Relaxed surfaces of La2PdO4 (I4/mmm)

Miller indices refer to the conventional cell with roughly a = 4.1 Å, c = 12.6 Å. A slab's termination, or an adsorbate's site, needn't be the most stable one. Unless it was free, the lattice is the bulk crystal's, which may come from another functional.

A (101) slab with La2O3 beyond the crystal's formula (La8O15Pd3), relaxed in r2SCAN:
26
Lattice="4.0648 0 0 -2.0324 6.6137 0 0 0 29.1785" pbc="T T F"
O 2.032 3.095 7.894
La 0 4.167 8.372
O 2.032 6.1 8.826
La 2.032 1.212 9.359
O 0 2.412 9.774
O 0 5.269 10.645
Pd 2.032 5.473 10.713
O 2.032 1.695 11.655
La 0 2.935 12.1
O 2.032 4.649 12.634
La 0 6.523 13.242
O 0 1.101 13.629
O 0 4.115 14.589
Pd 2.032 4.115 14.589
O 2.032 0.516 15.549
La 0 1.707 15.936
O 2.032 3.582 16.544
La 0 5.296 17.079
O 2.032 6.535 17.524
Pd 2.032 2.758 18.466
O 0 2.962 18.533
O 0 5.818 19.404
La 0 0.405 19.82
O 2.032 2.131 20.352
La 0 4.064 20.806
O 2.032 5.136 21.284

A (101) slab with La8O12 beyond the crystal's formula (La16O28Pd4), relaxed in r2SCAN:
48
Lattice="4.0648 0 0 0 13.2273 0 0 0 29.1785" pbc="T T F"
O 0.068 9.519 7.672
O 2.037 3.378 7.813
La 2.174 10.653 7.922
La 4.063 4.368 8.36
O 2.934 12.653 8.447
O 2.094 6.305 8.932
La 2.06 1.374 9.157
La 0.078 7.945 9.423
O 4.049 2.502 9.663
O 2.108 9.318 9.809
O 0.048 5.33 10.686
Pd 2.081 5.542 10.773
O 2.055 1.574 11.563
O 0.065 8.348 11.71
La 0.027 2.88 12.053
La 2.101 9.583 12.173
O 2.065 4.563 12.612
O 0.066 11.345 12.652
La 0.052 6.506 13.247
La 2.076 13.112 13.247
O 0.044 1.112 13.615
O 2.084 7.705 13.639
O 0.038 4.007 14.534
Pd 2.071 4.172 14.612
Pd 0.064 10.705 14.578
O 2.096 10.75 14.591
O 2.088 0.545 15.534
O 0.039 7.061 15.555
La 0.057 1.729 15.9
La 2.071 8.327 15.926
O 0.064 10.072 16.506
O 2.059 3.756 16.599
La 2.106 11.874 16.985
La 0.023 5.361 17.174
O 0.07 13.095 17.449
O 2.049 6.694 17.653
Pd 2.082 2.708 18.399
O 0.049 2.911 18.499
O 2.115 12.132 19.354
O 4.042 5.737 19.54
La 0.084 0.283 19.733
La 2.054 6.87 20.056
O 2.098 1.918 20.228
La 4.057 3.857 20.828
O 2.969 8.803 20.761
La 2.184 10.81 21.249
O 2.032 4.844 21.378
O 0.075 11.946 21.494

A (101) slab with La8O12 beyond the crystal's formula (La16O28Pd4), relaxed in r2SCAN:
48
Lattice="4.0648 0 0 0 13.2273 0 0 0 29.1785" pbc="T T F"
O 0 9.381 7.63
O 2.032 3.4 7.783
La 2.032 10.489 7.815
La 0 4.38 8.336
O 2.032 12.584 8.321
O 2.032 6.27 8.938
La 2.032 1.4 9.141
La 0 7.893 9.456
O 0 2.497 9.642
O 2.032 9.265 9.802
O 0 5.329 10.672
Pd 2.032 5.51 10.779
O 2.032 1.562 11.561
O 0 8.354 11.731
La 0 2.874 12.039
La 2.032 9.581 12.167
O 2.032 4.512 12.599
O 0 11.366 12.662
La 0 6.505 13.27
La 2.032 13.116 13.252
O 0 1.139 13.621
O 2.032 7.697 13.64
O 0 4.115 14.589
Pd 2.032 4.115 14.589
Pd 0 10.729 14.589
O 2.032 10.729 14.589
O 2.032 0.534 15.538
O 0 7.092 15.557
La 0 1.726 15.908
La 2.032 8.342 15.926
O 0 10.092 16.517
O 2.032 3.719 16.58
La 2.032 11.877 17.012
La 0 5.357 17.14
O 0 13.104 17.447
O 2.032 6.668 17.618
Pd 2.032 2.721 18.399
O 0 2.902 18.506
O 2.032 12.193 19.377
O 0 5.733 19.536
La 0 0.338 19.723
La 2.032 6.831 20.037
O 2.032 1.961 20.241
La 0 3.851 20.843
O 2.032 8.874 20.858
O 2.032 4.831 21.395
La 2.032 10.969 21.364
O 0 12.077 21.548

A (101) slab with La4O8 beyond the crystal's formula (La12O24Pd4), relaxed in r2SCAN:
40
Lattice="4.0648 0 0 0 13.2273 0 0 0 27.2444" pbc="T T F"
O 2.006 3.204 8.83
O 0.037 9.581 8.833
O 0.86 12.811 8.817
La 2.071 10.671 9.22
La 4.034 4.233 9.291
O 2.046 6.129 9.801
O 3.845 12.649 9.759
La 1.991 1.291 10.254
La 0.029 7.808 10.382
O 4.032 2.445 10.69
O 2.06 9.019 10.814
O 2.03 12.025 11.447
O 0.005 5.283 11.621
Pd 2.038 5.458 11.673
Pd 0.008 11.962 11.669
O 2.003 1.765 12.611
O 0.023 8.337 12.689
La 4.039 2.984 13.028
La 2.061 9.517 13.114
O 2.034 4.74 13.622
O 3.998 11.382 13.631
La 2.012 13.193 14.132
La 0.028 6.496 14.217
O 4.036 1.157 14.561
O 2.064 7.714 14.631
Pd 2.029 4.023 15.572
O 4.062 4.201 15.623
Pd 4.064 10.73 15.57
O 2.04 10.678 15.793
O 2.005 0.458 16.433
O 0.037 7.033 16.553
La 4.036 1.671 16.865
La 2.079 8.186 16.99
O 2.02 3.35 17.444
O 0.23 10.049 17.482
La 0.035 5.244 17.953
La 1.994 12.033 18.023
O 2.063 6.275 18.415
O 3.214 9.894 18.423
O 4.029 13.12 18.411

A (101) slab with La4O10 beyond the crystal's formula (La16O34Pd6), relaxed in r2SCAN:
56
Lattice="4.0648 0 0 0 13.2273 0 0 0 31.1126" pbc="T T F"
O 2.032 3.013 8.795
O 1.206 6.211 8.825
O 4.056 9.636 8.778
O 3.235 12.833 8.828
La 2.025 10.674 9.142
La 0.001 4.05 9.158
O 2.276 5.97 9.753
O 0.242 12.6 9.754
La 2.051 1.221 10.331
La 0.01 7.832 10.306
O 0.013 2.366 10.744
O 2.037 8.983 10.724
O 2.043 11.945 11.448
O 0.011 5.331 11.455
Pd 2.034 5.336 11.674
Pd 0.001 11.945 11.666
O 2.042 1.77 12.69
O 0.004 8.365 12.657
La 2.039 9.562 13.036
La 0.013 2.931 13.074
O 4.023 11.375 13.624
O 1.999 4.88 13.661
La 0.001 6.569 14.199
La 2.037 13.149 14.223
O 0.002 1.106 14.597
O 2.032 7.797 14.608
O 0.002 4.006 15.523
Pd 4.064 10.674 15.543
Pd 2.033 4.17 15.57
O 2.031 10.838 15.59
O 2.031 0.511 16.515
O 0 7.047 16.504
La 4.06 1.695 16.889
La 2.031 8.275 16.914
O 2.074 3.47 17.488
O 0.033 9.965 17.452
La 2.019 11.914 18.038
La 4.058 5.283 18.077
O 4.055 13.074 18.423
O 2.029 6.479 18.455
Pd 2.031 2.899 19.447
Pd 4.063 9.508 19.439
O 4.054 2.899 19.665
O 2.021 9.513 19.658
O 4.06 5.861 20.388
O 2.019 12.479 20.368
La 4.047 0.396 20.782
La 2.023 7.012 20.807
O 1.791 2.244 21.359
O 3.822 8.874 21.359
La 0.007 4.17 21.97
La 2.031 10.794 21.954
O 2.863 2.012 22.284
O 2.041 5.208 22.335
O 0.826 8.633 22.287
O 0 11.831 22.318
